Relaxed structures from a DFT study of O on As's site next to interstitial H in GaAs (F-43m)

They can include metastable forms and reference structures, such as a clean host or a free molecule. Learned potentials proposed many of the starting structures, and made any amorphous part.

A periodic cell (As127Ga128HO, charge +2), relaxed in HSE06:
257
Lattice="-11.367 11.367 11.367 11.367 -11.367 11.367 11.367 11.367 -11.367" pbc="T T T"
Ga 11.36 11.365 -11.352
As 9.942 12.788 -9.942
Ga 11.369 8.53 -8.52
Ga 8.523 11.365 -8.52
As 12.786 7.109 -7.101
As 9.944 9.945 -7.102
As 7.104 12.787 -7.103
Ga 5.696 5.684 -5.674
Ga 11.371 5.689 -5.676
Ga 17.033 5.688 -5.681
Ga 8.528 8.524 -5.677
Ga 5.688 11.367 -5.679
Ga 11.365 11.365 -5.683
Ga 8.523 14.209 -5.687
As 7.116 4.262 -4.262
As 18.458 4.268 -4.257
As 9.952 7.11 -4.254
As 7.106 9.942 -4.258
As 9.941 12.786 -4.265
As 7.101 15.629 -4.266
As 12.79 4.279 -4.246
Ga 5.672 14.214 -2.852
Ga 11.371 2.849 -2.835
Ga 17.032 2.844 -2.838
Ga 5.71 2.852 -2.827
Ga 8.534 5.689 -2.836
Ga 14.206 5.707 -2.817
Ga 5.685 8.52 -2.84
Ga 11.373 8.529 -2.833
Ga 8.529 11.366 -2.84
As 1.421 1.421 -1.403
As 7.117 1.419 -1.416
As 12.785 1.423 -1.415
As 18.444 1.431 -1.4
As 4.265 4.256 -1.427
As 9.951 4.27 -1.415
As 15.623 4.269 -1.413
As 7.108 7.106 -1.418
As 12.794 7.143 -1.38
As 4.257 9.938 -1.428
As 9.954 9.952 -1.407
As 7.086 12.779 -1.433
As 4.256 15.63 -1.425
As 1.427 18.469 -1.419
Ga 5.686 0.007 0.001
Ga 11.369 0.003 0.007
Ga 17.033 -0.007 0.017
Ga 2.852 2.848 0.012
Ga 8.533 2.847 0.005
Ga 14.206 2.841 0.004
Ga 0.006 5.678 -0.008
Ga 5.685 5.685 -0.002
Ga 11.373 5.691 0.005
Ga 2.839 8.501 -0.023
Ga 8.529 8.527 0.002
Ga 0.004 11.359 -0.005
Ga 5.666 11.364 -0.004
Ga 2.831 14.21 -0.008
Ga 8.479 14.228 -0.035
Ga 5.667 17.061 -0.011
As 1.422 -1.417 1.424
As 7.101 -1.418 1.421
As 12.788 -1.419 1.427
As 18.468 -1.422 1.426
As 4.267 1.422 1.424
As 9.947 1.421 1.424
As 15.623 1.422 1.429
As 1.419 4.261 1.421
As 7.107 4.266 1.419
As 12.786 4.263 1.423
As 4.256 7.097 1.414
As 9.954 7.117 1.428
As 1.423 9.929 1.405
As 7.091 9.94 1.415
As -1.411 12.784 1.418
As 4.247 12.785 1.413
As 9.901 12.752 1.392
As 1.42 15.632 1.418
As 7.082 15.634 1.417
As -1.413 18.478 1.422
As 4.256 18.476 1.42
Ga 5.672 -2.831 2.837
Ga 11.359 -2.829 2.841
Ga 2.843 0.005 2.844
Ga 8.523 0.003 2.842
Ga 0.001 2.84 2.844
Ga 5.688 2.844 2.844
Ga 11.368 2.84 2.843
Ga 17.055 2.839 2.839
Ga -2.834 5.678 2.837
Ga 2.839 5.68 2.843
Ga 8.53 5.683 2.843
Ga 14.219 5.672 2.835
Ga 0.004 8.519 2.834
Ga 5.665 8.522 2.839
Ga 11.401 8.516 2.842
Ga -2.825 11.364 2.839
Ga 2.829 11.36 2.834
Ga 0.002 14.21 2.84
Ga 5.645 14.221 2.829
Ga -2.823 17.059 2.848
Ga 2.831 17.059 2.84
Ga 17.053 -2.842 2.85
Ga 14.207 0 2.851
Ga 8.454 11.382 2.854
As 9.88 9.899 4.225
As 7.086 -4.25 4.272
As 12.786 -4.248 4.263
As 4.259 -1.418 4.265
As 9.941 -1.418 4.265
As 15.633 -1.42 4.266
As 1.418 1.418 4.264
As 7.104 1.42 4.264
As 12.785 1.42 4.266
As -1.42 4.259 4.262
As 4.256 4.254 4.261
As 9.942 4.258 4.262
As 15.634 4.26 4.261
As -4.25 7.1 4.264
As 1.418 7.098 4.26
As 7.077 7.083 4.253
As 12.788 7.086 4.263
As -1.41 9.942 4.259
As 4.246 9.939 4.26
As -4.242 12.786 4.264
As 1.42 12.789 4.262
As 7.047 12.787 4.263
As -1.411 15.633 4.266
As 4.247 15.637 4.265
As -4.258 18.467 4.264
Ga 11.398 -5.678 5.685
Ga 2.84 -2.839 5.684
Ga 8.529 -2.843 5.684
Ga 14.217 -2.834 5.689
Ga 5.688 -0.004 5.683
Ga 11.365 0 5.686
Ga 2.84 2.833 5.683
Ga 8.523 2.837 5.685
Ga 14.21 2.839 5.678
Ga 0.002 5.677 5.68
Ga 5.666 5.667 5.691
Ga 11.36 5.668 5.686
Ga -2.822 8.516 5.679
Ga 2.83 8.518 5.685
Ga 8.463 8.477 5.706
Ga 14.222 8.49 5.657
Ga -5.622 11.347 5.703
Ga 0.002 11.368 5.683
Ga 5.643 11.354 5.696
Ga -2.825 14.211 5.687
Ga 2.829 14.216 5.69
Ga 8.454 14.196 5.669
Ga 10.986 11.041 6.009
As 4.257 -4.255 7.113
As 9.954 -4.276 7.099
As 15.629 -4.273 7.098
As 1.419 -1.42 7.106
As 7.106 -1.426 7.108
As 12.786 -1.423 7.103
As 4.266 1.417 7.103
As 9.944 1.419 7.105
As 15.626 1.418 7.101
As 1.421 4.257 7.102
As 7.101 4.258 7.105
As 12.789 4.259 7.1
As -7.099 7.105 7.106
As -1.413 7.097 7.105
As 4.254 7.099 7.105
As 9.937 7.094 7.103
As -4.225 9.931 7.119
As 1.419 9.946 7.104
As 7.077 9.939 7.112
As -7.056 12.757 7.119
As -1.41 12.791 7.108
As 4.246 12.791 7.112
As 9.88 12.825 7.152
Ga 11.401 -8.525 8.534
Ga 8.529 -5.686 8.523
Ga 14.214 -5.738 8.474
Ga 11.373 -2.851 8.521
Ga 5.685 -2.843 8.53
Ga 2.85 -0.006 8.517
Ga 8.528 -0.006 8.526
Ga 14.207 -0.001 8.522
Ga -0.008 2.843 8.513
Ga 5.686 2.833 8.525
Ga 11.369 2.837 8.52
Ga -2.851 5.689 8.515
Ga 2.836 5.677 8.522
Ga 8.516 5.672 8.533
Ga 14.206 5.68 8.517
Ga -5.676 8.528 8.522
Ga -0.004 8.529 8.521
Ga 5.662 8.513 8.538
Ga -2.822 11.372 8.534
Ga 2.83 11.366 8.533
Ga 11.338 8.496 8.554
Ga 8.463 11.345 8.574
Ga -8.512 11.393 8.56
As 9.954 -7.111 9.933
As 7.108 -4.266 9.945
As 12.794 -4.303 9.907
As 9.952 -1.429 9.941
As 1.42 1.421 9.932
As 12.786 1.417 9.941
As -1.43 4.263 9.938
As 4.268 4.266 9.943
As 9.954 4.261 9.939
As -4.265 7.105 9.945
As 1.426 7.112 9.939
As 7.101 7.103 9.947
As -7.099 9.944 9.946
As 4.262 -1.415 9.956
As 7.109 1.42 9.95
As -1.413 9.946 9.953
As 4.254 9.946 9.951
As 9.937 9.947 9.956
Ga 2.846 2.83 11.331
Ga -0.026 5.716 11.334
Ga 8.53 -8.526 11.367
Ga 5.685 -5.682 11.365
Ga 2.847 -2.79 11.422
Ga 8.534 -2.847 11.361
Ga 0.031 -0.002 11.361
Ga 5.696 -0.01 11.366
Ga 8.544 2.835 11.359
Ga 5.689 5.681 11.37
Ga 11.362 5.682 11.368
Ga -8.528 8.533 11.37
Ga -2.851 8.535 11.361
Ga 2.836 8.529 11.374
Ga 8.516 8.517 11.378
As 7.107 -7.103 12.785
As 4.265 -4.257 12.794
As 9.951 -4.269 12.78
As 7.116 -1.422 12.788
As 4.297 1.473 12.782
As 1.453 4.294 12.757
As 7.143 4.279 12.771
As -1.43 7.113 12.788
As 4.268 7.107 12.784
As 1.444 -1.316 12.894
Ga -0.3 3.133 13.917
Ga 5.709 -2.857 14.198
Ga 5.754 2.861 14.189
Ga -2.888 5.718 14.189
Ga 2.846 5.72 14.221
Ga 2.99 0.087 14.284
As 4.297 4.269 15.578
As 4.311 -1.435 15.66
O 2.216 1.306 15.745
As -1.466 4.291 15.666
H 1.976 0.643 16.407
Ga 5.686 -5.685 17.043
Ga 2.99 2.767 16.963
As 1.444 4.156 18.366
As 1.455 -1.431 18.482

A periodic cell (As127Ga128HO), relaxed in HSE06:
257
Lattice="-11.367 11.367 11.367 11.367 -11.367 11.367 11.367 11.367 -11.367" pbc="T T T"
As 12.781 9.949 -9.942
Ga 11.36 8.523 -8.523
As 12.784 7.106 -7.101
As 9.929 9.93 -7.1
Ga 11.365 5.685 -5.678
Ga 8.498 8.497 -5.685
Ga 11.36 11.359 -5.684
Ga 8.527 14.202 -5.687
Ga 5.69 17.036 -5.691
As 9.944 7.105 -4.257
As 7.099 9.936 -4.263
As 12.784 9.947 -4.257
As 9.945 12.783 -4.263
As 7.103 15.621 -4.271
As 12.792 4.28 -4.247
As 4.284 18.436 -4.241
Ga 5.675 8.508 -2.85
Ga 5.663 14.207 -2.862
Ga 5.691 2.843 -2.834
Ga 11.369 2.848 -2.84
Ga 8.517 5.683 -2.848
Ga 14.207 5.711 -2.813
Ga 11.363 8.532 -2.83
Ga 8.525 11.361 -2.839
Ga 2.834 17.036 -2.835
As 7.075 12.785 -1.451
As 7.109 1.421 -1.416
As 12.792 1.424 -1.422
As 4.254 4.256 -1.432
As 9.945 4.27 -1.422
As 15.635 4.265 -1.422
As 7.103 7.104 -1.422
As 12.792 7.15 -1.376
As 4.263 9.936 -1.426
As 9.955 9.955 -1.403
As 4.254 15.621 -1.422
As 1.42 18.466 -1.416
Ga 8.471 14.235 -0.054
Ga 0.003 0.004 -0.002
Ga 5.69 0.008 0.015
Ga 11.374 0.003 0.002
Ga 2.837 2.839 -0.002
Ga 8.529 2.847 0.003
Ga 14.214 2.844 -0.001
Ga 5.677 5.683 -0.008
Ga 11.368 5.693 0.003
Ga 2.84 8.497 -0.028
Ga 8.527 8.529 0.002
Ga 5.686 11.361 0
Ga 2.838 14.202 0.002
Ga 5.664 17.058 -0.007
Ga 2.834 19.885 0.015
As 7.103 -1.413 1.429
As 12.793 -1.421 1.42
As 4.26 1.428 1.425
As 9.947 1.421 1.421
As 15.645 1.417 1.404
As 21.311 1.42 1.42
As 1.421 4.265 1.42
As 7.104 4.27 1.42
As 12.788 4.264 1.419
As 4.268 7.105 1.418
As 9.951 7.113 1.426
As 1.425 9.931 1.404
As 7.122 9.955 1.43
As 4.263 12.783 1.419
As 9.88 12.843 1.354
As 1.42 15.629 1.421
As 7.079 15.645 1.406
As 4.254 18.472 1.429
Ga 5.663 -2.821 2.844
Ga 11.363 -2.84 2.838
Ga 2.833 0.009 2.844
Ga 8.527 0.003 2.849
Ga 14.217 0 2.835
Ga 19.891 -0.005 2.84
Ga -0.001 2.843 2.84
Ga 5.685 2.848 2.844
Ga 11.366 2.844 2.84
Ga 17.052 2.839 2.835
Ga 2.847 5.685 2.84
Ga 8.528 5.693 2.843
Ga 14.204 5.686 2.844
Ga 0.002 8.523 2.835
Ga 5.695 8.532 2.838
Ga 11.369 8.54 2.844
Ga -2.844 11.371 2.844
Ga 2.842 11.359 2.834
Ga 8.555 11.402 2.829
Ga -0.002 14.21 2.84
Ga 5.682 14.213 2.838
Ga 2.838 17.049 2.848
As 7.074 -4.232 4.266
As 4.249 -1.407 4.268
As 9.945 -1.421 4.267
As 15.629 -1.426 4.259
As 1.415 1.426 4.267
As 7.103 1.424 4.266
As 12.783 1.417 4.257
As 18.47 1.417 4.259
As -1.42 4.262 4.262
As 4.278 4.28 4.267
As 9.944 4.264 4.263
As 15.627 4.258 4.256
As -4.258 7.099 4.262
As 1.425 7.106 4.259
As 7.149 7.15 4.267
As 12.792 7.111 4.267
As -1.417 9.949 4.256
As 4.268 9.947 4.259
As 10.072 10.063 4.261
As -4.268 12.783 4.267
As 1.425 12.793 4.257
As 7.112 12.796 4.255
As -1.422 15.632 4.263
As 4.263 15.631 4.267
Ga 5.686 -5.683 5.689
Ga 2.839 -2.84 5.688
Ga 8.525 -2.844 5.689
Ga 14.199 -2.848 5.673
Ga 5.682 0.003 5.689
Ga 11.36 0 5.692
Ga 17.049 -0.005 5.681
Ga 2.85 2.849 5.683
Ga 8.524 2.844 5.689
Ga 14.2 2.84 5.675
Ga 0.007 5.682 5.68
Ga 5.712 5.711 5.682
Ga 11.37 5.686 5.679
Ga -2.827 8.518 5.676
Ga 2.847 8.527 5.681
Ga 14.242 8.481 5.716
Ga 8.601 8.603 5.67
Ga -5.638 11.334 5.717
Ga 0.002 11.376 5.674
Ga 5.69 11.377 5.673
Ga -2.844 14.206 5.679
Ga 2.842 14.216 5.692
As 4.262 -4.257 7.114
As 9.955 -4.28 7.095
As 15.613 -4.283 7.088
As 7.099 -1.421 7.114
As 12.784 -1.426 7.103
As 4.262 1.424 7.11
As 9.929 1.417 7.12
As 15.616 1.415 7.091
As 1.426 4.264 7.104
As 7.103 4.265 7.11
As 12.781 4.258 7.102
As -1.412 7.105 7.096
As 4.272 7.11 7.104
As 9.953 7.116 7.096
As -4.227 9.924 7.126
As 1.426 9.96 7.09
As 7.124 9.963 7.088
As -7.064 12.728 7.144
As -1.417 12.795 7.102
As 4.268 12.791 7.103
As -4.274 15.623 7.096
Ga 14.195 -5.759 8.448
Ga 8.601 11.381 8.448
Ga 8.527 -5.685 8.522
Ga 11.363 -2.854 8.518
Ga 5.675 -2.833 8.542
Ga 2.832 0.01 8.532
Ga 14.206 -0.005 8.524
Ga -0.004 2.846 8.523
Ga 5.677 2.845 8.537
Ga 11.36 2.839 8.527
Ga -2.849 5.691 8.506
Ga 2.847 5.684 8.528
Ga 8.526 5.692 8.519
Ga -5.674 8.516 8.534
Ga 0.002 8.546 8.504
Ga 5.7 8.534 8.517
Ga 11.366 8.518 8.533
Ga -2.827 11.375 8.532
Ga 2.847 11.37 8.524
Ga 5.695 14.212 8.518
Ga 8.498 0.002 8.553
Ga -8.492 11.334 8.57
As 9.951 -7.109 9.938
As 7.103 -4.262 9.946
As 12.792 -4.308 9.901
As 9.944 -1.426 9.945
As 12.784 1.417 9.945
As -1.436 4.278 9.921
As 9.939 4.264 9.945
As -4.259 7.101 9.949
As 1.424 7.135 9.916
As 7.105 7.105 9.945
As 4.272 9.946 9.941
As -1.412 9.954 9.945
As 9.953 9.955 9.935
As -9.941 12.783 9.94
As 7.149 12.783 9.901
As 4.246 -1.404 9.966
As 1.413 1.429 9.953
As 7.059 1.416 9.991
As 4.253 4.254 9.964
As -7.083 9.925 9.982
Ga -0.026 5.738 11.313
Ga 5.712 11.368 11.339
Ga 8.528 -8.527 11.357
Ga 5.678 -5.675 11.368
Ga 11.368 -5.686 11.357
Ga 2.828 -2.764 11.442
Ga 8.517 -2.836 11.368
Ga -0.012 0.035 11.397
Ga 5.606 0.014 11.443
Ga 11.365 -0.005 11.366
Ga 8.516 2.84 11.37
Ga 2.806 2.854 11.397
Ga 5.68 5.682 11.369
Ga 11.361 5.68 11.37
Ga -2.849 8.544 11.36
Ga 2.847 8.522 11.367
Ga 8.526 8.531 11.359
As 1.364 4.329 12.721
As 7.104 -7.103 12.781
As 4.254 -4.251 12.795
As 9.945 -4.262 12.781
As 7.093 -1.412 12.795
As 9.945 1.42 12.786
As 7.096 4.258 12.793
As -1.436 7.129 12.773
As 4.253 7.087 12.797
As 9.939 7.105 12.787
As 7.103 9.941 12.785
As 1.419 -1.305 12.914
As 4.146 1.423 12.914
Ga -0.119 2.96 14.09
Ga 8.528 -5.687 14.203
Ga 5.691 -2.849 14.208
Ga 5.669 2.84 14.211
Ga -2.896 5.738 14.183
Ga 2.806 5.653 14.196
Ga 8.516 5.681 14.21
Ga 5.677 8.513 14.205
Ga 2.774 0.068 14.548
H 0.77 2.072 14.979
As 4.146 4.137 15.627
As -1.487 4.329 15.574
As 1.413 7.097 15.622
As 7.059 7.059 15.634
As 4.303 -1.46 15.689
O 1.953 0.889 16.162
Ga 0.34 0.069 16.982
Ga 2.774 2.502 16.982
Ga -2.812 2.854 17.015
Ga 5.606 5.608 17.037
Ga -0.012 5.654 17.015
As -1.295 1.423 18.355
As 1.418 4.137 18.355
As 1.481 -1.461 18.511
As -4.245 4.254 18.462
Ga 0.002 2.84 19.878

A periodic cell (As127Ga128HO, charge +2), relaxed in DD-r2SCAN (8.6% exact exchange):
257
Lattice="-11.3152 11.3152 11.3152 11.3152 -11.3152 11.3152 11.3152 11.3152 -11.3152" pbc="T T T"
Ga 11.311 11.314 -11.3
Ga 11.319 8.492 -8.482
Ga 8.486 11.314 -8.481
As 12.729 7.077 -7.069
As 9.9 9.9 -7.07
As 7.073 12.729 -7.071
Ga 16.957 5.662 -5.655
Ga 8.491 8.486 -5.651
Ga 5.664 11.316 -5.653
Ga 5.672 5.658 -5.648
Ga 11.321 5.663 -5.65
As 7.085 4.243 -4.243
As 18.375 4.25 -4.237
As 12.734 4.26 -4.226
As 9.908 7.078 -4.235
As 7.075 9.897 -4.239
As 9.898 12.728 -4.246
Ga 5.683 2.839 -2.816
Ga 11.321 2.836 -2.823
Ga 16.956 2.832 -2.825
Ga 8.496 5.663 -2.824
Ga 14.143 5.681 -2.805
Ga 5.66 8.482 -2.827
Ga 11.323 8.491 -2.82
Ga 8.492 11.315 -2.827
Ga 5.65 14.15 -2.838
As 1.416 1.415 -1.397
As 7.085 1.414 -1.411
As 12.729 1.417 -1.409
As 18.363 1.425 -1.395
As 4.247 4.237 -1.421
As 9.907 4.251 -1.409
As 15.554 4.25 -1.407
As 7.077 7.074 -1.412
As 12.738 7.111 -1.374
As 4.239 9.893 -1.422
As 9.91 9.906 -1.402
As 7.057 12.721 -1.425
As 4.239 15.56 -1.419
As 1.423 18.386 -1.413
Ga 5.662 0.008 0.001
Ga 11.319 0.003 0.006
Ga 16.958 -0.007 0.016
Ga 2.84 2.836 0.012
Ga 8.495 2.834 0.004
Ga 14.144 2.828 0.004
Ga 0.008 5.653 -0.007
Ga 5.661 5.66 -0.002
Ga 11.323 5.665 0.005
Ga 2.828 8.463 -0.023
Ga 8.492 8.488 0.001
Ga 0.006 11.308 -0.005
Ga 5.642 11.313 -0.004
Ga 2.82 14.146 -0.008
Ga 8.445 14.164 -0.032
Ga -0.003 16.972 0.001
Ga 5.643 16.984 -0.01
As 1.418 -1.41 1.418
As 7.071 -1.411 1.414
As 12.732 -1.412 1.42
As 18.386 -1.415 1.419
As -1.416 1.415 1.419
As 4.249 1.416 1.417
As 9.903 1.415 1.417
As 15.554 1.416 1.422
As 1.414 4.242 1.414
As 7.076 4.247 1.413
As 12.73 4.244 1.416
As -1.408 7.067 1.407
As 4.239 7.065 1.408
As 9.91 7.085 1.421
As 1.418 9.884 1.398
As 7.06 9.895 1.408
As -1.402 12.726 1.411
As 4.229 12.727 1.407
As 9.862 12.694 1.391
As 1.415 15.562 1.411
As 7.052 15.563 1.41
As -1.405 18.394 1.416
Ga 5.65 -2.819 2.823
Ga 11.309 -2.816 2.828
Ga 16.977 -2.828 2.837
Ga 2.833 0.005 2.831
Ga 8.486 0.004 2.829
Ga 14.145 0.001 2.837
Ga 0.003 2.828 2.831
Ga 5.664 2.832 2.831
Ga 11.318 2.827 2.83
Ga 16.979 2.827 2.826
Ga 14.155 5.646 2.822
Ga -2.82 5.654 2.824
Ga 2.828 5.655 2.83
Ga 8.493 5.657 2.829
Ga 0.006 8.481 2.822
Ga 5.641 8.484 2.826
Ga 11.349 8.477 2.828
Ga -2.81 11.312 2.827
Ga 2.818 11.309 2.821
Ga 8.418 11.33 2.84
Ga 0.004 14.146 2.827
Ga 5.621 14.156 2.817
Ga -2.808 16.981 2.835
Ga 2.82 16.981 2.827
As 12.73 -4.229 4.243
As 4.243 -1.411 4.245
As 9.898 -1.411 4.245
As 15.564 -1.413 4.247
As 1.414 1.412 4.244
As 7.073 1.414 4.244
As 12.729 1.414 4.246
As -1.412 4.241 4.243
As 4.239 4.236 4.242
As 9.899 4.239 4.243
As 15.565 4.241 4.242
As -4.23 7.069 4.245
As 1.413 7.067 4.241
As 7.048 7.053 4.233
As 12.731 7.055 4.243
As -1.402 9.897 4.24
As 4.229 9.894 4.24
As 9.84 9.857 4.206
As -4.222 12.729 4.244
As 1.415 12.731 4.242
As 7.018 12.73 4.244
As -1.402 15.562 4.247
As 4.229 15.567 4.246
As -4.237 18.384 4.244
As 7.057 -4.232 4.252
Ga 14.158 8.454 5.631
Ga 8.418 14.133 5.644
Ga 11.346 -5.651 5.66
Ga 2.829 -2.825 5.658
Ga 8.492 -2.83 5.659
Ga 14.153 -2.82 5.663
Ga 0 -0.001 5.657
Ga 5.664 -0.004 5.657
Ga 11.315 0.001 5.66
Ga -2.829 2.829 5.654
Ga 2.83 2.821 5.657
Ga 8.486 2.824 5.659
Ga 14.148 2.827 5.653
Ga 5.643 5.642 5.665
Ga 11.311 5.643 5.659
Ga 0.003 5.652 5.655
Ga 8.428 8.44 5.681
Ga -2.808 8.479 5.653
Ga 2.819 8.479 5.659
Ga -5.597 11.297 5.676
Ga 0.004 11.316 5.657
Ga 5.62 11.304 5.67
Ga -2.81 14.147 5.661
Ga 2.818 14.152 5.664
Ga 10.945 10.999 5.974
As 9.91 -4.255 7.067
As 15.56 -4.253 7.065
As 4.239 -4.235 7.08
As 1.415 -1.413 7.074
As 7.075 -1.418 7.076
As 12.73 -1.416 7.071
As 4.249 1.411 7.071
As 9.9 1.413 7.073
As 15.558 1.413 7.069
As -4.244 4.244 7.069
As 1.416 4.238 7.07
As 7.071 4.239 7.073
As 12.733 4.24 7.068
As -7.066 7.074 7.073
As -1.405 7.065 7.072
As 4.236 7.067 7.072
As 9.894 7.062 7.071
As -4.206 9.888 7.086
As 1.415 9.9 7.073
As 7.046 9.894 7.079
As -7.027 12.701 7.082
As -1.402 12.733 7.076
As 4.228 12.733 7.079
As 9.84 12.767 7.116
Ga 14.151 -5.711 8.435
Ga 11.349 -8.486 8.496
Ga 8.492 -5.659 8.485
Ga 5.66 -2.83 8.492
Ga 11.323 -2.837 8.482
Ga 2.838 -0.005 8.478
Ga 8.491 -0.006 8.487
Ga 14.144 0 8.483
Ga -0.006 2.83 8.474
Ga 5.662 2.821 8.486
Ga 11.319 2.825 8.481
Ga 8.479 5.646 8.495
Ga -2.836 5.664 8.477
Ga 2.826 5.651 8.483
Ga 14.143 5.655 8.478
Ga -5.649 8.49 8.483
Ga -0.002 8.49 8.483
Ga 5.638 8.474 8.499
Ga 11.288 8.459 8.514
Ga -8.472 11.342 8.519
Ga -2.808 11.32 8.495
Ga 2.819 11.314 8.494
Ga 8.428 11.292 8.534
As 9.91 -7.078 9.888
As 12.738 -4.283 9.862
As 7.077 -4.245 9.9
As 4.244 -1.407 9.911
As 9.908 -1.422 9.896
As 1.415 1.415 9.887
As 7.078 1.414 9.905
As 12.729 1.412 9.896
As -1.42 4.243 9.893
As 4.251 4.247 9.898
As 9.91 4.242 9.894
As -4.244 7.073 9.9
As 1.421 7.078 9.896
As 7.071 7.071 9.902
As -7.066 9.9 9.899
As -1.405 9.901 9.908
As 4.236 9.901 9.906
As 9.894 9.902 9.911
Ga 8.493 -8.486 11.316
Ga 5.661 -5.655 11.314
Ga 8.496 -2.833 11.31
Ga 0.031 -0.002 11.309
Ga 5.672 -0.009 11.315
Ga 2.836 2.818 11.28
Ga 8.507 2.823 11.307
Ga -0.023 5.688 11.286
Ga 5.665 5.655 11.318
Ga -8.487 8.495 11.318
Ga -2.836 8.496 11.309
Ga 2.826 8.49 11.322
Ga 8.479 8.479 11.327
Ga 2.836 -2.777 11.369
As 7.076 -7.07 12.727
As 4.247 -4.237 12.736
As 7.085 -1.415 12.73
As 4.278 1.466 12.724
As 1.449 4.269 12.704
As 7.112 4.26 12.714
As -7.077 7.077 12.728
As -1.42 7.08 12.73
As 4.251 7.076 12.726
As 1.437 -1.31 12.834
Ga -0.281 3.105 13.869
Ga 5.683 -2.841 14.134
Ga 5.728 2.848 14.125
Ga -2.87 5.69 14.124
Ga 2.97 0.09 14.216
Ga 2.836 5.694 14.156
As 4.278 4.249 15.507
As 4.288 -1.424 15.587
As -1.453 4.267 15.594
O 2.189 1.316 15.657
H 1.923 0.658 16.315
Ga 2.97 2.757 16.883
Ga 5.662 -5.658 16.965
As 1.437 4.139 18.283
As 1.448 -1.421 18.394
